Relaxed surfaces of Sc2CoAgSn2 (P21/m)

Miller indices refer to the conventional cell with roughly a = 6.8 Å, b = 4.5 Å, c = 7.7 Å, beta = 90.5°. A slab's termination, or an adsorbate's site, needn't be the most stable one. Unless it was free, the lattice is the bulk crystal's, which may come from another functional.

A (10-1) slab (8 Ag, 8 Co, 16 Sc and 16 Sn atoms), relaxed in RPBE:
48
Lattice="4.5247 0 0 0 21.5179 0 0 0 23.2007" pbc="T T F"
Sn 3.394 1.147 7.324
Sn 3.394 11.906 7.324
Sc 3.394 4.106 7.694
Ag 1.131 6.207 7.72
Sc 3.394 14.865 7.694
Ag 1.131 16.966 7.72
Sc 1.131 9.798 7.764
Sc 1.131 20.557 7.764
Sn 3.394 7.76 8.278
Sn 3.394 18.519 8.278
Co 1.131 1.678 8.6
Co 1.131 12.437 8.6
Co 3.394 10.207 9.417
Co 3.394 20.966 9.417
Sn 1.131 4.085 9.675
Sn 1.131 14.844 9.675
Sc 3.394 2.094 10.36
Ag 3.394 5.556 10.378
Sc 3.394 12.853 10.36
Ag 3.394 16.315 10.378
Sc 1.131 7.749 10.547
Sc 1.131 18.508 10.547
Sn 1.131 10.734 10.631
Sn 1.131 21.493 10.631
Sn 3.394 7.234 12.57
Sn 3.394 17.993 12.57
Sc 3.394 10.219 12.653
Sc 3.394 20.978 12.653
Ag 1.131 1.653 12.823
Sc 1.131 5.115 12.84
Ag 1.131 12.412 12.823
Sc 1.131 15.874 12.84
Sn 3.394 3.124 13.525
Sn 3.394 13.883 13.525
Co 1.131 7.761 13.784
Co 1.131 18.52 13.784
Co 3.394 5.531 14.6
Co 3.394 16.29 14.6
Sn 1.131 10.208 14.923
Sn 1.131 20.967 14.923
Sc 3.394 8.17 15.436
Sc 3.394 18.929 15.436
Ag 3.394 1.002 15.481
Sc 1.131 3.103 15.507
Ag 3.394 11.761 15.481
Sc 1.131 13.862 15.507
Sn 1.131 6.062 15.876
Sn 1.131 16.821 15.876

A (10-1) slab with O added as an adsorbate (16 Ag, 16 Co, 1 O, 32 Sc and 32 Sn atoms, net moment 0.5 μB), relaxed in RPBE with the first 48 atoms held:
97
Lattice="9.0494 0 0 0 21.5179 0 0 0 23.2007" pbc="T T F"
Sn 3.394 1.147 6.074
Sn 7.918 1.147 6.074
Sn 3.394 11.906 6.074
Sn 7.918 11.906 6.074
Sc 3.394 4.106 6.444
Sc 7.918 4.106 6.444
Sc 3.394 14.865 6.444
Sc 7.918 14.865 6.444
Ag 1.131 6.207 6.47
Ag 5.656 6.207 6.47
Sc 1.131 9.798 6.514
Sc 5.656 9.798 6.514
Ag 1.131 16.966 6.47
Ag 5.656 16.966 6.47
Sc 1.131 20.557 6.514
Sc 5.656 20.557 6.514
Sn 3.394 7.76 7.028
Sn 7.918 7.76 7.028
Sn 3.394 18.519 7.028
Sn 7.918 18.519 7.028
Co 1.131 1.678 7.35
Co 5.656 1.678 7.35
Co 1.131 12.437 7.35
Co 5.656 12.437 7.35
Co 3.394 10.207 8.167
Co 7.918 10.207 8.167
Co 3.394 20.966 8.167
Co 7.918 20.966 8.167
Sn 1.131 4.085 8.425
Sn 5.656 4.085 8.425
Sn 1.131 14.844 8.425
Sn 5.656 14.844 8.425
Sc 3.394 2.094 9.11
Sc 7.918 2.094 9.11
Ag 3.394 5.556 9.128
Ag 7.918 5.556 9.128
Sc 3.394 12.853 9.11
Sc 7.918 12.853 9.11
Ag 3.394 16.315 9.128
Ag 7.918 16.315 9.128
Sc 1.131 7.749 9.297
Sc 5.656 7.749 9.297
Sc 1.131 18.508 9.297
Sc 5.656 18.508 9.297
Sn 1.131 10.734 9.381
Sn 5.656 10.734 9.381
Sn 1.131 21.493 9.381
Sn 5.656 21.493 9.381
Sn 3.394 7.177 11.342
Sn 7.918 7.286 11.284
Sn 3.394 18.007 11.309
Sn 7.918 17.95 11.324
Sc 3.394 10.185 11.382
Sc 7.918 10.254 11.398
Sc 7.918 20.918 11.378
Sc 3.394 21.022 11.475
Sc 1.049 5.087 11.6
Sc 5.738 5.087 11.6
Ag 1.148 12.406 11.56
Ag 5.639 12.406 11.56
Sc 1.14 15.84 11.576
Sc 5.647 15.84 11.576
Ag 1.011 1.65 11.684
Ag 5.776 1.65 11.684
Sn 3.394 3.145 11.876
Sn 7.918 13.839 12.255
Sn 3.394 13.862 12.293
Co 1.126 7.776 12.496
Co 5.661 7.776 12.496
Co 1.132 18.441 12.525
Co 5.655 18.441 12.525
Sn 7.918 3.181 12.766
Co 7.918 5.721 13.35
Co 7.918 16.227 13.339
Co 3.394 16.275 13.318
Co 3.394 5.39 13.358
Sn 1.078 20.858 13.627
Sn 5.709 20.858 13.627
Sn 1.14 10.206 13.655
Sn 5.647 10.206 13.655
Sc 3.394 8.177 14.165
Sc 7.918 8.227 14.193
Ag 3.394 11.743 14.237
Ag 7.918 11.729 14.243
Sc 3.394 18.831 14.22
Sc 7.918 18.829 14.224
Ag 7.918 0.891 14.349
Sc 1.113 13.809 14.254
Sc 5.674 13.809 14.254
Sc 1.786 3.115 14.406
Sc 5.001 3.115 14.406
Sn 1.146 6.113 14.595
Sn 5.641 6.113 14.595
Sn 1.13 16.758 14.624
Sn 5.657 16.758 14.624
Ag 3.394 0.308 14.724
O 3.394 2.593 15.351

A (10-1) slab with O added as an adsorbate (16 Ag, 16 Co, 1 O, 32 Sc and 32 Sn atoms, net moment 0.6 μB), relaxed in RPBE with the first 48 atoms held:
97
Lattice="9.0494 0 0 0 21.5179 0 0 0 23.2007" pbc="T T F"
Sn 3.394 1.147 6.074
Sn 7.918 1.147 6.074
Sn 3.394 11.906 6.074
Sn 7.918 11.906 6.074
Sc 3.394 4.106 6.444
Sc 7.918 4.106 6.444
Sc 3.394 14.865 6.444
Sc 7.918 14.865 6.444
Ag 1.131 6.207 6.47
Ag 5.656 6.207 6.47
Sc 1.131 9.798 6.514
Sc 5.656 9.798 6.514
Ag 1.131 16.966 6.47
Ag 5.656 16.966 6.47
Sc 1.131 20.557 6.514
Sc 5.656 20.557 6.514
Sn 3.394 7.76 7.028
Sn 7.918 7.76 7.028
Sn 3.394 18.519 7.028
Sn 7.918 18.519 7.028
Co 1.131 1.678 7.35
Co 5.656 1.678 7.35
Co 1.131 12.437 7.35
Co 5.656 12.437 7.35
Co 3.394 10.207 8.167
Co 7.918 10.207 8.167
Co 3.394 20.966 8.167
Co 7.918 20.966 8.167
Sn 1.131 4.085 8.425
Sn 5.656 4.085 8.425
Sn 1.131 14.844 8.425
Sn 5.656 14.844 8.425
Sc 3.394 2.094 9.11
Sc 7.918 2.094 9.11
Ag 3.394 5.556 9.128
Ag 7.918 5.556 9.128
Sc 3.394 12.853 9.11
Sc 7.918 12.853 9.11
Ag 3.394 16.315 9.128
Ag 7.918 16.315 9.128
Sc 1.131 7.749 9.297
Sc 5.656 7.749 9.297
Sc 1.131 18.508 9.297
Sc 5.656 18.508 9.297
Sn 1.131 10.734 9.381
Sn 5.656 10.734 9.381
Sn 1.131 21.493 9.381
Sn 5.656 21.493 9.381
Sn 3.424 7.235 11.303
Sn 7.887 7.235 11.303
Sn 3.387 17.986 11.315
Sn 7.925 17.986 11.315
Sc 3.382 10.215 11.399
Sc 7.93 10.215 11.399
Sc 3.386 20.971 11.392
Sc 7.926 20.971 11.392
Ag 1.131 1.679 11.557
Ag 5.656 1.69 11.567
Sc 5.656 5.098 11.579
Ag 1.131 12.41 11.571
Ag 5.656 12.402 11.574
Sc 1.131 15.857 11.584
Sc 5.656 15.864 11.582
Sc 1.131 5.14 11.671
Sn 3.371 3.141 12.342
Sn 7.941 3.141 12.342
Co 1.131 7.864 12.325
Sn 3.397 13.875 12.276
Sn 7.915 13.875 12.276
Co 5.656 7.763 12.55
Co 1.131 18.503 12.531
Co 5.656 18.478 12.509
Co 3.39 5.599 13.34
Co 7.921 5.599 13.34
Co 3.394 16.28 13.343
Co 7.918 16.28 13.343
Sn 5.656 20.908 13.627
Sn 1.131 10.209 13.682
Sn 5.656 10.193 13.671
Sn 1.131 20.939 13.664
Ag 3.427 0.939 14.201
Ag 7.885 0.939 14.201
Sc 3.363 8.17 14.183
Sc 7.949 8.17 14.183
Ag 3.403 11.753 14.225
Ag 7.909 11.753 14.225
Sc 3.389 18.915 14.19
Sc 7.922 18.915 14.19
Sc 5.656 3.115 14.271
Sc 1.131 13.839 14.255
Sc 5.656 13.86 14.259
Sc 1.131 3.064 14.517
Sn 5.656 6.081 14.616
Sn 1.131 16.804 14.617
Sn 5.656 16.814 14.621
Sn 1.131 6.098 14.753
O 1.131 4.249 15.896

A (10-1) slab (16 Ag, 16 Co, 32 Sc and 32 Sn atoms, net moment 1.6 μB), relaxed in RPBE with the first 48 atoms held:
96
Lattice="9.0494 0 0 0 21.5179 0 0 0 23.2007" pbc="T T F"
Sn 3.394 1.147 6.074
Sn 7.918 1.147 6.074
Sn 3.394 11.906 6.074
Sn 7.918 11.906 6.074
Sc 3.394 4.106 6.444
Sc 7.918 4.106 6.444
Sc 3.394 14.865 6.444
Sc 7.918 14.865 6.444
Ag 1.131 6.207 6.47
Ag 5.656 6.207 6.47
Sc 1.131 9.798 6.514
Sc 5.656 9.798 6.514
Ag 1.131 16.966 6.47
Ag 5.656 16.966 6.47
Sc 1.131 20.557 6.514
Sc 5.656 20.557 6.514
Sn 3.394 7.76 7.028
Sn 7.918 7.76 7.028
Sn 3.394 18.519 7.028
Sn 7.918 18.519 7.028
Co 1.131 1.678 7.35
Co 5.656 1.678 7.35
Co 1.131 12.437 7.35
Co 5.656 12.437 7.35
Co 3.394 10.207 8.167
Co 7.918 10.207 8.167
Co 3.394 20.966 8.167
Co 7.918 20.966 8.167
Sn 1.131 4.085 8.425
Sn 5.656 4.085 8.425
Sn 1.131 14.844 8.425
Sn 5.656 14.844 8.425
Sc 3.394 2.094 9.11
Sc 7.918 2.094 9.11
Ag 3.394 5.556 9.128
Ag 7.918 5.556 9.128
Sc 3.394 12.853 9.11
Sc 7.918 12.853 9.11
Ag 3.394 16.315 9.128
Ag 7.918 16.315 9.128
Sc 1.131 7.749 9.297
Sc 5.656 7.749 9.297
Sc 1.131 18.508 9.297
Sc 5.656 18.508 9.297
Sn 1.131 10.734 9.381
Sn 5.656 10.734 9.381
Sn 1.131 21.493 9.381
Sn 5.656 21.493 9.381
Sn 7.918 7.26 11.285
Sn 3.394 17.996 11.311
Sn 7.918 17.971 11.317
Sn 3.394 7.088 11.431
Sc 3.394 10.143 11.366
Sc 7.918 10.236 11.399
Sc 7.918 20.936 11.389
Sc 3.394 20.985 11.412
Ag 1.007 1.653 11.628
Ag 5.78 1.653 11.628
Sc 1.054 5.105 11.59
Sc 5.733 5.105 11.59
Ag 1.149 12.429 11.551
Ag 5.638 12.429 11.551
Sc 1.134 15.867 11.576
Sc 5.653 15.867 11.576
Sn 3.394 3.073 11.943
Sn 7.918 13.875 12.246
Co 1.122 7.936 12.335
Co 5.665 7.936 12.335
Sn 3.394 13.902 12.276
Co 1.129 18.489 12.509
Co 5.658 18.489 12.509
Sn 7.918 3.166 12.67
Co 3.394 16.302 13.344
Co 7.918 16.267 13.342
Co 7.918 5.688 13.366
Co 3.394 5.116 13.548
Sn 1.138 10.261 13.663
Sn 5.649 10.261 13.663
Sn 1.134 20.902 13.664
Sn 5.654 20.902 13.664
Ag 3.394 0.962 14.142
Sc 3.394 8.282 14.165
Sc 7.918 8.27 14.154
Ag 3.394 11.793 14.202
Ag 7.918 11.784 14.221
Sc 1.117 13.871 14.241
Sc 5.67 13.871 14.241
Sc 3.394 18.91 14.196
Sc 7.918 18.9 14.201
Ag 7.918 0.882 14.3
Sc 1.555 3.329 14.259
Sc 5.232 3.329 14.259
Sn 1.178 6.28 14.518
Sn 5.609 6.28 14.518
Sn 1.129 16.82 14.622
Sn 5.658 16.82 14.622

A (10-1) slab with O2H added as an adsorbate (16 Ag, 16 Co, 1 H, 2 O, 32 Sc and 32 Sn atoms, net moment 0.2 μB), relaxed in RPBE with the first 48 atoms held:
99
Lattice="9.0494 0 0 0 21.5179 0 0 0 23.2007" pbc="T T F"
Sn 3.394 1.147 6.074
Sn 7.918 1.147 6.074
Sn 3.394 11.906 6.074
Sn 7.918 11.906 6.074
Sc 3.394 4.106 6.444
Sc 7.918 4.106 6.444
Sc 3.394 14.865 6.444
Sc 7.918 14.865 6.444
Ag 1.131 6.207 6.47
Ag 5.656 6.207 6.47
Sc 1.131 9.798 6.514
Sc 5.656 9.798 6.514
Ag 1.131 16.966 6.47
Ag 5.656 16.966 6.47
Sc 1.131 20.557 6.514
Sc 5.656 20.557 6.514
Sn 3.394 7.76 7.028
Sn 7.918 7.76 7.028
Sn 3.394 18.519 7.028
Sn 7.918 18.519 7.028
Co 1.131 1.678 7.35
Co 5.656 1.678 7.35
Co 1.131 12.437 7.35
Co 5.656 12.437 7.35
Co 3.394 10.207 8.167
Co 7.918 10.207 8.167
Co 3.394 20.966 8.167
Co 7.918 20.966 8.167
Sn 1.131 4.085 8.425
Sn 5.656 4.085 8.425
Sn 1.131 14.844 8.425
Sn 5.656 14.844 8.425
Sc 3.394 2.094 9.11
Sc 7.918 2.094 9.11
Ag 3.394 5.556 9.128
Ag 7.918 5.556 9.128
Sc 3.394 12.853 9.11
Sc 7.918 12.853 9.11
Ag 3.394 16.315 9.128
Ag 7.918 16.315 9.128
Sc 1.131 7.749 9.297
Sc 5.656 7.749 9.297
Sc 1.131 18.508 9.297
Sc 5.656 18.508 9.297
Sn 1.131 10.734 9.381
Sn 5.656 10.734 9.381
Sn 1.131 21.493 9.381
Sn 5.656 21.493 9.381
Sn 3.394 7.218 11.312
Sn 7.918 7.208 11.318
Sn 3.388 17.99 11.315
Sn 7.923 17.998 11.311
Sc 3.394 10.193 11.392
Sc 7.919 10.179 11.37
Sc 3.397 20.978 11.393
Sc 7.919 20.984 11.395
Ag 1.137 1.658 11.561
Ag 5.655 1.656 11.563
Sc 1.134 5.096 11.583
Sc 5.655 5.096 11.583
Ag 1.103 12.429 11.586
Ag 5.667 12.398 11.611
Sc 1.127 15.874 11.593
Sc 5.654 15.865 11.599
Sn 3.396 3.113 12.282
Sn 7.921 3.108 12.271
Sn 3.411 13.887 12.285
Sn 7.882 13.912 12.352
Co 1.133 7.716 12.511
Co 5.655 7.723 12.511
Co 1.131 18.544 12.512
Co 5.656 18.566 12.461
Co 3.391 5.519 13.343
Co 7.914 5.506 13.347
Co 3.386 16.309 13.352
Co 7.97 16.345 13.359
Sn 1.109 10.128 13.659
Sn 5.67 10.14 13.663
Sn 1.138 20.982 13.658
Sn 5.66 20.977 13.662
Ag 3.355 11.666 14.106
Ag 3.4 0.998 14.237
Ag 7.923 0.996 14.236
Sc 3.399 8.145 14.189
Sc 7.907 8.142 14.194
Ag 7.937 11.712 14.155
Sc 1.149 13.936 14.243
Sc 3.4 18.96 14.176
Sc 7.933 18.965 14.178
Sc 1.13 3.089 14.256
Sc 5.665 3.089 14.256
Sn 1.129 6.045 14.62
Sn 5.653 6.044 14.622
Sc 5.559 13.817 14.555
Sn 1.153 16.884 14.638
Sn 5.671 16.892 14.559
O 4.667 13.426 16.276
O 6.122 13.506 16.677
H 6.33 12.558 16.821

A (10-1) slab with O2H added as an adsorbate (16 Ag, 16 Co, 1 H, 2 O, 32 Sc and 32 Sn atoms, net moment 0.2 μB), relaxed in RPBE with the first 48 atoms held:
99
Lattice="9.0494 0 0 0 21.5179 0 0 0 23.2007" pbc="T T F"
Sn 3.394 1.147 6.074
Sn 7.918 1.147 6.074
Sn 3.394 11.906 6.074
Sn 7.918 11.906 6.074
Sc 3.394 4.106 6.444
Sc 7.918 4.106 6.444
Sc 3.394 14.865 6.444
Sc 7.918 14.865 6.444
Ag 1.131 6.207 6.47
Ag 5.656 6.207 6.47
Sc 1.131 9.798 6.514
Sc 5.656 9.798 6.514
Ag 1.131 16.966 6.47
Ag 5.656 16.966 6.47
Sc 1.131 20.557 6.514
Sc 5.656 20.557 6.514
Sn 3.394 7.76 7.028
Sn 7.918 7.76 7.028
Sn 3.394 18.519 7.028
Sn 7.918 18.519 7.028
Co 1.131 1.678 7.35
Co 5.656 1.678 7.35
Co 1.131 12.437 7.35
Co 5.656 12.437 7.35
Co 3.394 10.207 8.167
Co 7.918 10.207 8.167
Co 3.394 20.966 8.167
Co 7.918 20.966 8.167
Sn 1.131 4.085 8.425
Sn 5.656 4.085 8.425
Sn 1.131 14.844 8.425
Sn 5.656 14.844 8.425
Sc 3.394 2.094 9.11
Sc 7.918 2.094 9.11
Ag 3.394 5.556 9.128
Ag 7.918 5.556 9.128
Sc 3.394 12.853 9.11
Sc 7.918 12.853 9.11
Ag 3.394 16.315 9.128
Ag 7.918 16.315 9.128
Sc 1.131 7.749 9.297
Sc 5.656 7.749 9.297
Sc 1.131 18.508 9.297
Sc 5.656 18.508 9.297
Sn 1.131 10.734 9.381
Sn 5.656 10.734 9.381
Sn 1.131 21.493 9.381
Sn 5.656 21.493 9.381
Sn 3.398 7.225 11.317
Sn 7.911 7.24 11.308
Sn 3.393 17.979 11.313
Sn 7.92 17.972 11.316
Sc 3.39 10.215 11.39
Sc 7.921 10.225 11.393
Sc 7.919 20.947 11.378
Sc 3.393 20.958 11.387
Ag 1.106 1.657 11.594
Ag 5.678 1.679 11.581
Sc 1.123 5.101 11.617
Sc 5.66 5.111 11.599
Ag 1.134 12.417 11.563
Ag 5.653 12.418 11.56
Sc 1.133 15.857 11.58
Sc 5.656 15.857 11.581
Sn 3.367 3.122 12.287
Sn 3.393 13.875 12.279
Sn 7.918 13.871 12.272
Sn 7.943 3.148 12.388
Co 1.129 7.812 12.452
Co 5.655 7.781 12.514
Co 1.132 18.489 12.512
Co 5.657 18.474 12.509
Co 3.399 16.279 13.342
Co 7.925 16.27 13.344
Co 3.413 5.541 13.353
Co 7.885 5.595 13.358
Sn 1.126 20.909 13.649
Sn 5.68 20.888 13.648
Sn 1.132 10.218 13.661
Sn 5.653 10.224 13.654
Ag 3.438 0.907 14.118
Ag 7.905 0.947 14.181
Sc 3.4 8.206 14.174
Sc 7.907 8.212 14.176
Ag 3.391 11.759 14.232
Ag 7.918 11.756 14.232
Sc 3.39 18.913 14.189
Sc 7.933 18.904 14.194
Sc 5.606 3.164 14.263
Sc 5.658 13.849 14.255
Sc 1.126 13.85 14.254
Sc 1.232 3.046 14.579
Sn 5.646 6.12 14.639
Sn 1.129 6.16 14.561
Sn 1.138 16.806 14.618
Sn 5.661 16.806 14.618
O 2.067 2.713 16.322
O 0.728 3.314 16.722
H 0.991 4.225 16.976

A (10-1) slab (16 Ag, 16 Co, 32 Sc and 32 Sn atoms), relaxed in RPBE with the first 48 atoms held:
96
Lattice="9.0494 0 0 0 21.5179 0 0 0 23.2007" pbc="T T F"
Sn 3.394 1.147 6.074
Sn 7.918 1.147 6.074
Sn 3.394 11.906 6.074
Sn 7.918 11.906 6.074
Sc 3.394 4.106 6.444
Sc 7.918 4.106 6.444
Sc 3.394 14.865 6.444
Sc 7.918 14.865 6.444
Ag 1.131 6.207 6.47
Ag 5.656 6.207 6.47
Sc 1.131 9.798 6.514
Sc 5.656 9.798 6.514
Ag 1.131 16.966 6.47
Ag 5.656 16.966 6.47
Sc 1.131 20.557 6.514
Sc 5.656 20.557 6.514
Sn 3.394 7.76 7.028
Sn 7.918 7.76 7.028
Sn 3.394 18.519 7.028
Sn 7.918 18.519 7.028
Co 1.131 1.678 7.35
Co 5.656 1.678 7.35
Co 1.131 12.437 7.35
Co 5.656 12.437 7.35
Co 3.394 10.207 8.167
Co 7.918 10.207 8.167
Co 3.394 20.966 8.167
Co 7.918 20.966 8.167
Sn 1.131 4.085 8.425
Sn 5.656 4.085 8.425
Sn 1.131 14.844 8.425
Sn 5.656 14.844 8.425
Sc 3.394 2.094 9.11
Sc 7.918 2.094 9.11
Ag 3.394 5.556 9.128
Ag 7.918 5.556 9.128
Sc 3.394 12.853 9.11
Sc 7.918 12.853 9.11
Ag 3.394 16.315 9.128
Ag 7.918 16.315 9.128
Sc 1.131 7.749 9.297
Sc 5.656 7.749 9.297
Sc 1.131 18.508 9.297
Sc 5.656 18.508 9.297
Sn 1.131 10.734 9.381
Sn 5.656 10.734 9.381
Sn 1.131 21.493 9.381
Sn 5.656 21.493 9.381
Sn 3.393 7.231 11.32
Sn 7.918 7.24 11.315
Sn 3.393 17.995 11.316
Sn 7.919 17.991 11.318
Sc 3.393 10.215 11.4
Sc 7.918 10.222 11.403
Sc 3.393 20.979 11.404
Sc 7.919 20.972 11.402
Ag 1.122 1.641 11.584
Ag 5.666 1.643 11.584
Sc 1.128 5.12 11.593
Sc 5.659 5.121 11.595
Ag 1.133 12.406 11.576
Ag 5.653 12.405 11.577
Sc 1.131 15.876 11.592
Sc 5.655 15.875 11.591
Sn 3.394 3.121 12.243
Sn 7.92 3.132 12.286
Sn 3.393 13.884 12.269
Sn 7.917 13.88 12.262
Co 1.13 7.763 12.523
Co 5.656 7.766 12.524
Co 1.131 18.518 12.527
Co 5.656 18.512 12.524
Co 3.397 16.289 13.347
Co 7.921 16.283 13.347
Co 3.394 5.515 13.351
Co 7.913 5.544 13.35
Sn 1.131 10.203 13.679
Sn 5.654 10.205 13.679
Sn 1.131 20.957 13.686
Sn 5.66 20.951 13.681
Ag 3.399 0.991 14.212
Ag 7.916 1 14.221
Sc 5.636 3.117 14.247
Sc 3.392 8.171 14.184
Sc 7.917 8.174 14.185
Ag 3.392 11.758 14.223
Ag 7.918 11.756 14.223
Sc 1.127 13.861 14.249
Sc 5.658 13.861 14.249
Sc 3.395 18.924 14.186
Sc 7.92 18.921 14.188
Sc 1.153 3.106 14.25
Sn 1.131 6.067 14.622
Sn 5.652 6.075 14.627
Sn 1.134 16.819 14.624
Sn 5.659 16.819 14.624
